Relaxed structures from a DFT study of F on O's site in amorphous In-Ga-Zn oxide (In:Ga:Zn = 1:3:2)

They can include metastable forms and reference structures, such as a clean host or a free molecule. Learned potentials proposed many of the starting structures, and made any amorphous part.

A periodic cell (FGa36In12O95Zn24, charge +1), relaxed in r2SCAN:
168
Lattice="12.9185 0 0 0 12.9185 0 0 0 12.9185" pbc="T T T"
O 2.418 2.286 0.065
Ga 10.505 4.874 0.273
O 10.7 12.175 0.319
O 2.078 5.201 0.387
Zn 4.763 8.873 0.52
Zn 6.442 1.304 0.717
O 6.601 3.161 0.677
Zn 6.893 6.676 0.687
O 4.708 10.899 0.693
O 7.093 12.349 0.683
Ga 10.957 1.314 0.761
F 11.569 3.342 0.825
O 1.31 7.934 0.932
O 11.473 8.161 1.248
O 0.6 10.785 1.193
In 2.657 11.372 1.169
O 8.655 9.892 1.386
O 12.542 0.731 1.517
O 5.37 5.617 1.502
Ga 12.096 11.864 1.48
In 8.961 12.054 1.456
Zn 1.343 1.647 1.693
O 9.57 1.248 1.934
Ga 5.572 3.904 2.043
O 10.46 5.262 2.025
Ga 5.766 11.95 1.964
O 7.868 7.305 2.137
Ga 12.9 7.418 2.115
O 2.515 0.192 2.298
Zn 10.194 9.146 2.335
In 2.118 4.756 2.436
O 5.07 8.347 2.357
O 5.927 0.82 2.613
O 0.723 3.254 2.581
O 3.884 3.44 2.75
Ga 12.011 4.217 2.774
O 0.176 5.766 2.848
Zn 6.993 8.888 2.84
O 2.632 10.19 2.918
O 11.398 10.794 2.906
Ga 4.955 6.65 2.969
Zn 9.238 6.392 3.127
O 6.007 10.7 3.243
O 3.144 6.317 3.444
Zn 2.639 8.274 3.393
Zn 0.594 10.33 3.414
O 6.661 3.663 3.514
O 8.692 11.783 3.488
O 0.584 8.392 3.589
Zn 9.975 1.766 3.813
O 10.125 8.035 3.9
Ga 6.707 1.826 3.966
O 11.024 3.454 4.133
Zn 4.236 10.343 4.141
Ga 2.403 12.753 4.104
Ga 10.315 11.557 4.25
Ga 3.729 2.65 4.43
O 6.001 6.399 4.441
O 11.07 0.242 4.606
Zn 7.304 11.128 4.643
O 0.8 11.915 4.568
O 2.304 1.527 4.816
O 8.29 1.673 4.801
O 8.812 5.339 4.765
O 3.906 12.07 4.836
Ga 7.021 4.915 4.94
O 7.449 9.093 4.873
O 3.888 8.648 4.989
Zn 12.786 7.367 5.064
O 5.296 1.922 5.21
Ga 9.24 8.732 5.323
Ga 10.421 4.673 5.44
Zn 3.121 5.714 5.457
O 3.062 3.86 5.64
Ga 12.566 12.898 5.612
O 9.902 10.476 5.682
O 11.692 5.972 5.845
In 5.783 8.063 5.881
O 1.485 6.658 6.119
O 6.742 12.227 6.089
Zn 4.787 0.106 6.194
O 12.555 8.888 6.347
Zn 8.017 0.814 6.505
O 6.243 4.318 6.477
O 12.778 1.46 6.612
In 1.837 2.43 6.733
O 4.217 6.687 6.759
In 2.739 8.183 6.817
O 9.503 7.913 6.928
O 2.301 10.227 6.981
Ga 5.463 2.768 7.12
O 10.316 3.84 7.08
Zn 0.246 5.481 7.142
O 9.728 0.318 7.226
O 6.941 6.937 7.202
O 3.892 1.612 7.316
O 5.488 9.657 7.348
Ga 0.525 10.16 7.317
O 12.426 11.736 7.255
Ga 6.425 11.223 7.628
In 10.1 11.254 7.644
In 10.837 1.964 7.692
O 6.839 1.701 7.848
O 0.746 3.817 7.843
In 11.423 7.925 7.785
In 5.493 5.755 8.089
O 4.883 12.22 8.155
Ga 8.29 7.498 8.251
O 8.064 11.047 8.398
Zn 0.317 0.084 8.568
O 4.876 3.847 8.631
Zn 10.544 5.038 8.605
In 3.854 10.373 8.626
O 12.188 6.288 8.72
Ga 3.444 0.623 8.85
O 1.685 1.455 8.758
O 10.622 9.561 8.762
O 3.03 8.443 8.937
O 0.29 9.388 9.068
O 9.116 6.125 9.205
O 12.044 1.474 9.363
Ga 0.401 2.913 9.429
O 2.585 11.923 9.386
Ga 7.551 1.656 9.543
O 9.279 2.252 9.451
O 7.748 8.356 9.796
O 5.394 6.87 9.901
O 11.53 3.991 9.968
O 10.285 11.735 9.994
Ga 1.613 8.495 10.067
Ga 11.712 10.241 10.089
Ga 8.47 11.531 10.136
Ga 4.879 3.155 10.297
O 7.322 0.05 10.436
O 3.94 1.563 10.387
Ga 6.033 8.539 10.436
O 5.207 10.203 10.396
O 12.818 11.808 10.4
Zn 12.766 5.576 10.571
O 6.7 2.901 10.709
Zn 11.355 0.165 10.842
Ga 10.282 2.955 10.796
O 1.108 3.945 10.775
Zn 8.318 6.681 10.848
Ga 1.652 11.489 10.895
O 1.217 6.978 11.02
O 1.855 9.757 11.448
O 4.117 4.267 11.522
Zn 4.9 6.054 11.574
O 11.818 9.19 11.609
O 7.864 10.651 11.601
In 5.96 11.708 11.749
O 10.855 1.626 11.899
O 6.983 5.663 11.946
Ga 3.388 1.02 12.115
Ga 2.366 3.87 12.071
Ga 7.397 3.897 12.112
O 9.281 3.97 12.099
O 11.502 5.998 12.143
O 9.205 7.747 12.242
O 2.311 12.456 12.281
O 3.887 7.468 12.43
Ga 11.01 7.755 12.414
O 6.462 8.416 12.412
O 5.031 0.486 12.597
Ga 2.179 6.913 12.611
Ga 8.157 9.202 12.669
Zn 0.444 9.374 12.805

A periodic cell (FGa36In12O95Zn24, charge +1), relaxed in HSE06:
168
Lattice="12.9185 0 0 0 12.9185 0 0 0 12.9185" pbc="T T T"
O 2.428 2.28 0.045
Ga 10.51 4.872 0.274
O 10.7 12.176 0.34
O 2.092 5.196 0.38
Zn 4.763 8.872 0.523
Zn 6.417 1.292 0.72
O 6.588 3.153 0.678
Zn 6.881 6.686 0.694
O 4.693 10.906 0.71
O 7.093 12.334 0.684
Ga 10.955 1.294 0.752
F 11.571 3.345 0.819
O 1.298 7.925 0.913
O 11.474 8.153 1.25
O 0.608 10.797 1.185
In 2.655 11.39 1.183
O 8.69 9.907 1.351
O 12.539 0.729 1.51
O 5.379 5.614 1.523
Ga 12.1 11.863 1.488
In 8.958 12.053 1.454
Zn 1.337 1.652 1.678
O 9.572 1.236 1.925
Ga 5.572 3.901 2.048
O 10.466 5.259 2.023
Ga 5.777 11.928 1.963
O 7.875 7.316 2.132
Ga 12.906 7.418 2.11
O 2.506 0.197 2.307
Zn 10.193 9.146 2.332
In 2.119 4.758 2.422
O 5.061 8.33 2.36
O 5.933 0.798 2.613
O 0.731 3.263 2.573
O 3.884 3.449 2.761
Ga 12.017 4.218 2.772
O 0.184 5.761 2.819
Zn 6.969 8.854 2.881
O 2.63 10.188 2.915
O 11.418 10.794 2.914
Ga 4.945 6.639 2.982
Zn 9.239 6.392 3.129
O 6.004 10.69 3.252
Zn 2.643 8.273 3.413
Zn 0.603 10.329 3.414
O 6.658 3.658 3.516
O 3.139 6.305 3.45
O 8.71 11.75 3.477
O 0.588 8.383 3.587
Zn 9.972 1.755 3.805
O 10.098 8.049 3.906
Ga 6.698 1.822 3.962
O 11.024 3.447 4.118
Zn 4.223 10.351 4.148
Ga 2.397 12.768 4.112
Ga 10.325 11.543 4.25
Ga 3.726 2.663 4.441
O 6.004 6.404 4.446
O 11.066 0.226 4.616
Zn 7.312 11.127 4.639
O 0.8 11.925 4.568
O 2.309 1.535 4.829
O 8.279 1.648 4.785
O 8.813 5.321 4.763
O 3.888 12.073 4.848
Ga 7.02 4.915 4.939
O 7.441 9.088 4.899
O 3.892 8.65 5.005
Zn 12.795 7.372 5.082
O 5.293 1.927 5.204
Ga 9.235 8.734 5.34
Ga 10.425 4.656 5.43
Zn 3.105 5.717 5.475
O 3.048 3.862 5.646
Ga 12.566 12.897 5.615
O 9.897 10.479 5.69
O 11.707 5.941 5.809
In 5.777 8.063 5.895
O 1.489 6.678 6.149
O 6.746 12.222 6.091
Zn 4.793 0.113 6.189
O 12.538 8.885 6.36
Zn 8.021 0.815 6.505
O 6.237 4.32 6.471
O 12.779 1.456 6.614
In 1.837 2.434 6.735
O 4.217 6.691 6.769
In 2.752 8.185 6.836
O 9.506 7.912 6.944
O 2.291 10.211 6.997
Ga 5.475 2.773 7.128
O 10.327 3.827 7.073
Zn 0.228 5.482 7.142
O 9.736 0.326 7.238
O 6.929 6.939 7.206
O 12.435 11.735 7.249
O 3.907 1.623 7.319
Ga 0.518 10.154 7.321
O 5.484 9.662 7.355
Ga 6.424 11.224 7.627
In 10.091 11.264 7.641
In 10.846 1.964 7.692
O 0.751 3.818 7.839
In 11.418 7.948 7.806
O 6.851 1.712 7.853
In 5.489 5.761 8.09
O 4.882 12.218 8.15
Ga 8.284 7.478 8.251
O 8.065 11.066 8.397
Zn 0.322 0.091 8.556
O 4.905 3.856 8.637
Zn 10.523 5.028 8.606
In 3.857 10.381 8.629
O 1.694 1.457 8.739
O 12.153 6.294 8.707
Ga 3.451 0.629 8.842
O 10.636 9.592 8.754
O 3.031 8.461 8.942
O 0.283 9.377 9.067
O 9.08 6.099 9.204
O 12.055 1.485 9.351
Ga 0.407 2.919 9.42
O 2.601 11.929 9.392
Ga 7.558 1.664 9.549
O 9.284 2.256 9.461
O 7.745 8.35 9.786
O 5.4 6.878 9.895
O 11.522 3.991 9.969
O 10.286 11.736 10.007
Ga 1.612 8.498 10.064
Ga 11.715 10.252 10.095
Ga 8.474 11.541 10.135
Ga 4.885 3.156 10.296
O 7.33 0.057 10.434
O 3.938 1.571 10.378
Ga 6.039 8.546 10.433
O 5.212 10.208 10.398
O 12.829 11.813 10.387
Zn 12.755 5.578 10.569
O 6.701 2.901 10.718
Zn 11.364 0.18 10.817
Ga 10.282 2.958 10.806
O 1.102 3.939 10.774
Zn 8.31 6.684 10.851
Ga 1.658 11.494 10.891
O 1.224 6.976 11.008
O 1.844 9.762 11.434
O 4.108 4.271 11.5
Zn 4.896 6.059 11.56
O 11.817 9.193 11.607
O 7.85 10.648 11.58
In 5.971 11.708 11.74
O 10.86 1.625 11.897
O 6.983 5.657 11.958
Ga 3.393 1.011 12.099
Ga 2.367 3.867 12.061
Ga 7.396 3.895 12.122
O 9.28 3.967 12.11
O 11.486 6.006 12.141
O 9.207 7.762 12.227
O 2.322 12.449 12.28
O 3.882 7.462 12.435
Ga 11.006 7.764 12.418
O 6.463 8.423 12.41
O 5.039 0.475 12.563
Ga 2.176 6.908 12.603
Ga 8.16 9.21 12.66
Zn 0.448 9.381 12.801

A periodic cell (FGa36In12O95Zn24, charge -1), relaxed in r2SCAN:
168
Lattice="12.9185 0 0 0 12.9185 0 0 0 12.9185" pbc="T T T"
O 2.428 2.255 0.036
Zn 0.33 9.258 0.026
O 10.677 11.958 0.181
O 2.093 5.139 0.41
Ga 10.013 5.158 0.48
Zn 4.805 8.825 0.531
O 6.567 3.143 0.6
Zn 6.403 1.305 0.654
O 4.696 10.911 0.684
O 7.083 12.38 0.663
Ga 10.991 1.613 0.854
Zn 7.661 6.095 0.92
O 1.128 7.727 1.007
F 11.223 3.478 1.139
In 2.633 11.318 1.144
O 11.472 8.332 1.177
O 0.56 10.8 1.184
O 8.531 9.914 1.384
Ga 12.047 11.892 1.407
In 8.968 12.063 1.397
O 12.502 0.75 1.469
O 5.646 5.63 1.499
Zn 1.35 1.615 1.639
O 9.617 1.182 1.95
Ga 5.746 11.976 1.936
Ga 5.627 3.898 2.013
O 11.075 5.796 2.218
Ga 12.621 7.171 2.169
O 2.48 0.143 2.28
O 7.989 7.372 2.259
Zn 10.135 9.187 2.282
O 5.134 8.413 2.377
O 0.743 3.25 2.472
In 2.201 4.736 2.459
O 5.904 0.851 2.581
O 3.939 3.421 2.716
Zn 7.033 8.963 2.783
O 11.327 10.869 2.847
Ga 12.157 4.308 2.896
Ga 5.089 6.689 2.891
O 2.576 10.099 2.864
O 0.465 5.744 3.221
Zn 9.416 6.49 3.224
O 5.965 10.755 3.236
Zn 2.498 8.175 3.315
O 3.279 6.328 3.376
Zn 0.503 10.29 3.354
O 8.656 11.805 3.448
O 6.704 3.663 3.501
O 0.447 8.362 3.517
Zn 10 1.796 3.841
Ga 6.711 1.828 3.941
O 10.178 8.191 3.935
O 11.029 3.514 4.139
Zn 4.189 10.276 4.059
Ga 2.363 12.711 4.088
Ga 10.28 11.614 4.216
Ga 3.731 2.63 4.397
O 6.027 6.413 4.44
O 11.073 0.27 4.597
Zn 7.26 11.181 4.616
O 0.753 11.885 4.552
O 2.312 1.495 4.788
O 8.292 1.664 4.779
O 8.845 5.355 4.768
O 3.864 12.012 4.809
Ga 7.042 4.934 4.928
O 7.406 9.157 4.876
Zn 12.868 7.301 5.039
O 3.821 8.62 4.971
O 5.294 1.914 5.18
Ga 9.195 8.834 5.308
Zn 3.167 5.734 5.398
O 3.001 3.87 5.535
Ga 10.436 4.696 5.487
Ga 12.561 12.906 5.627
O 9.897 10.551 5.671
O 11.656 6.045 5.944
In 5.745 8.072 5.851
Zn 4.736 0.104 6.144
O 1.51 6.619 6.131
O 6.704 12.254 6.08
O 6.234 4.326 6.45
O 12.641 8.853 6.366
Zn 8.007 0.817 6.492
O 12.735 1.541 6.515
In 1.807 2.425 6.699
O 4.199 6.693 6.758
In 2.708 8.188 6.814
O 9.433 7.963 6.887
O 2.294 10.243 6.984
Ga 5.457 2.781 7.104
O 10.305 3.852 7.111
O 9.729 0.327 7.18
Zn 0.281 5.522 7.234
O 6.894 6.946 7.195
O 3.881 1.637 7.283
O 5.448 9.665 7.326
Ga 0.518 10.173 7.346
O 12.436 11.771 7.278
Ga 6.38 11.231 7.607
In 10.107 11.281 7.644
In 10.838 1.961 7.705
In 11.371 7.854 7.658
O 6.841 1.721 7.817
O 0.795 3.835 7.854
In 5.452 5.788 8.125
O 4.817 12.232 8.105
Ga 8.249 7.527 8.226
O 8.041 11.054 8.35
O 4.846 3.862 8.601
In 3.802 10.378 8.609
Zn 0.237 0.051 8.746
O 1.652 1.396 8.679
Zn 10.521 5.05 8.659
O 10.691 9.556 8.664
Ga 3.399 0.616 8.813
O 12.166 6.323 8.76
O 2.989 8.435 8.952
O 0.362 9.472 9.116
O 9.09 6.171 9.182
O 12.032 1.525 9.369
O 9.307 2.174 9.437
Ga 0.368 2.941 9.425
O 2.565 11.905 9.45
Ga 7.554 1.662 9.516
O 7.695 8.395 9.747
O 11.528 3.995 9.965
O 5.349 6.862 9.953
O 10.259 11.701 9.985
Ga 1.596 8.465 10.128
Ga 11.72 10.188 10.057
Ga 8.434 11.527 10.094
O 3.882 1.588 10.342
Ga 4.846 3.178 10.277
O 5.185 10.247 10.311
O 7.286 0.047 10.38
Ga 5.977 8.558 10.4
O 12.775 11.795 10.474
O 6.658 2.886 10.644
Zn 12.649 5.564 10.707
Ga 10.35 2.851 10.796
O 1.084 3.928 10.8
Zn 8.258 6.712 10.834
Ga 1.613 11.408 10.936
O 1.187 6.93 11.049
Zn 11.214 12.777 11.282
O 4.12 4.292 11.515
O 11.832 9.126 11.543
O 1.81 9.696 11.557
O 7.862 10.712 11.601
In 5.935 11.686 11.723
Zn 5.021 6.086 11.757
O 7.005 5.641 11.936
O 11.04 1.61 11.963
O 9.268 3.758 12.011
Ga 7.443 3.855 12.03
Ga 3.358 0.986 12.054
Ga 2.381 3.855 12.056
O 11.323 5.983 12.212
O 9.143 7.849 12.173
O 6.365 8.535 12.293
O 2.279 12.434 12.282
Ga 10.943 7.765 12.393
O 5.01 0.472 12.526
O 3.835 7.42 12.537
Ga 8.048 9.222 12.65
Ga 2.122 6.866 12.665

A periodic cell (FGa36In12O95Zn24, charge -1), relaxed in HSE06:
168
Lattice="12.9185 0 0 0 12.9185 0 0 0 12.9185" pbc="T T T"
O 2.436 2.247 0.015
Zn 0.33 9.263 0.024
O 10.677 11.963 0.201
O 2.109 5.134 0.401
Ga 10.011 5.162 0.477
Zn 4.808 8.817 0.531
O 6.556 3.14 0.604
Zn 6.38 1.298 0.656
O 4.686 10.922 0.698
O 7.086 12.373 0.665
Ga 10.987 1.608 0.845
Zn 7.65 6.1 0.928
O 1.109 7.713 0.983
F 11.217 3.468 1.135
O 11.468 8.326 1.181
O 0.566 10.81 1.178
In 2.632 11.334 1.159
O 8.541 9.924 1.366
Ga 12.05 11.894 1.416
In 8.966 12.062 1.4
O 12.499 0.75 1.453
O 5.654 5.626 1.529
Zn 1.346 1.62 1.622
O 9.624 1.169 1.945
Ga 5.758 11.961 1.935
Ga 5.628 3.895 2.022
O 11.093 5.795 2.221
Ga 12.626 7.166 2.164
O 2.468 0.147 2.289
O 8.012 7.383 2.257
Zn 10.127 9.181 2.281
In 2.204 4.741 2.443
O 5.138 8.4 2.374
O 0.752 3.26 2.461
O 5.91 0.836 2.58
O 3.938 3.433 2.731
Zn 7.029 8.946 2.802
Ga 12.168 4.311 2.895
Ga 5.085 6.686 2.907
O 2.576 10.097 2.861
O 11.343 10.87 2.853
O 0.48 5.74 3.204
Zn 9.426 6.49 3.232
O 5.964 10.753 3.243
Zn 2.503 8.175 3.338
Zn 0.51 10.288 3.349
O 3.279 6.319 3.384
O 8.673 11.778 3.44
O 6.702 3.657 3.506
O 0.453 8.353 3.515
Zn 10.001 1.784 3.837
Ga 6.703 1.825 3.938
O 10.162 8.203 3.945
O 11.037 3.511 4.13
Zn 4.179 10.286 4.066
Ga 2.356 12.726 4.095
Ga 10.29 11.6 4.218
Ga 3.727 2.643 4.411
O 6.039 6.421 4.446
O 11.071 0.256 4.608
Zn 7.268 11.178 4.613
O 0.753 11.896 4.553
O 2.316 1.504 4.8
O 8.284 1.642 4.765
O 8.851 5.338 4.768
O 3.848 12.019 4.816
Ga 7.046 4.934 4.928
O 7.404 9.153 4.895
O 3.833 8.622 4.985
Zn 12.868 7.314 5.054
O 5.291 1.918 5.174
Ga 9.192 8.837 5.324
Zn 3.148 5.734 5.414
Ga 10.444 4.682 5.482
O 2.991 3.869 5.551
Ga 12.561 12.905 5.632
O 9.888 10.554 5.68
O 11.662 6.028 5.928
In 5.747 8.071 5.86
Zn 4.741 0.11 6.14
O 6.707 12.248 6.083
O 1.512 6.645 6.153
O 6.233 4.325 6.442
O 12.617 8.858 6.374
Zn 8.011 0.817 6.492
O 12.736 1.538 6.516
In 1.805 2.424 6.704
O 4.2 6.694 6.765
In 2.728 8.191 6.827
O 9.433 7.961 6.902
O 2.286 10.225 6.995
Ga 5.468 2.786 7.11
O 10.318 3.838 7.103
O 9.735 0.329 7.194
Zn 0.269 5.525 7.232
O 6.882 6.949 7.202
O 3.896 1.647 7.285
O 5.444 9.668 7.331
Ga 0.512 10.166 7.349
O 12.446 11.77 7.276
Ga 6.378 11.23 7.606
In 10.1 11.287 7.644
In 10.843 1.958 7.707
In 11.364 7.869 7.667
O 6.851 1.73 7.82
O 0.802 3.837 7.851
In 5.447 5.794 8.126
O 4.813 12.228 8.098
Ga 8.243 7.508 8.229
O 8.039 11.066 8.35
O 4.875 3.872 8.605
In 3.804 10.385 8.611
Zn 0.24 0.057 8.741
O 1.663 1.39 8.657
Zn 10.504 5.041 8.656
O 12.136 6.328 8.746
O 10.705 9.579 8.653
Ga 3.404 0.617 8.805
O 2.991 8.452 8.954
O 0.358 9.462 9.115
O 9.06 6.146 9.181
O 12.044 1.538 9.355
O 9.309 2.18 9.437
Ga 0.362 2.954 9.418
Ga 7.559 1.668 9.519
O 2.576 11.905 9.456
O 7.694 8.389 9.739
O 5.351 6.877 9.94
O 11.521 3.995 9.967
O 10.257 11.695 9.994
Ga 1.598 8.468 10.125
Ga 11.726 10.191 10.057
Ga 8.436 11.534 10.09
O 3.88 1.589 10.333
Ga 4.849 3.173 10.271
O 5.193 10.256 10.309
O 7.295 0.052 10.375
Ga 5.985 8.569 10.395
O 12.781 11.796 10.47
O 6.655 2.88 10.652
Zn 12.639 5.566 10.708
Ga 10.343 2.854 10.798
O 1.077 3.922 10.8
Zn 8.253 6.712 10.84
Ga 1.617 11.409 10.934
O 1.196 6.928 11.035
Zn 11.212 12.762 11.296
O 4.108 4.29 11.491
O 11.823 9.133 11.545
O 1.8 9.698 11.546
O 7.852 10.714 11.587
Zn 5.009 6.088 11.728
In 5.945 11.687 11.716
O 6.993 5.636 11.935
Ga 3.364 0.976 12.039
O 11.02 1.602 11.957
Ga 2.38 3.85 12.046
O 9.257 3.754 12.006
Ga 7.436 3.855 12.037
O 11.316 5.995 12.209
O 9.144 7.865 12.161
O 6.366 8.551 12.286
O 2.293 12.424 12.282
Ga 10.937 7.774 12.399
O 5.018 0.462 12.496
O 3.829 7.413 12.537
Ga 8.049 9.232 12.642
Ga 2.119 6.86 12.654
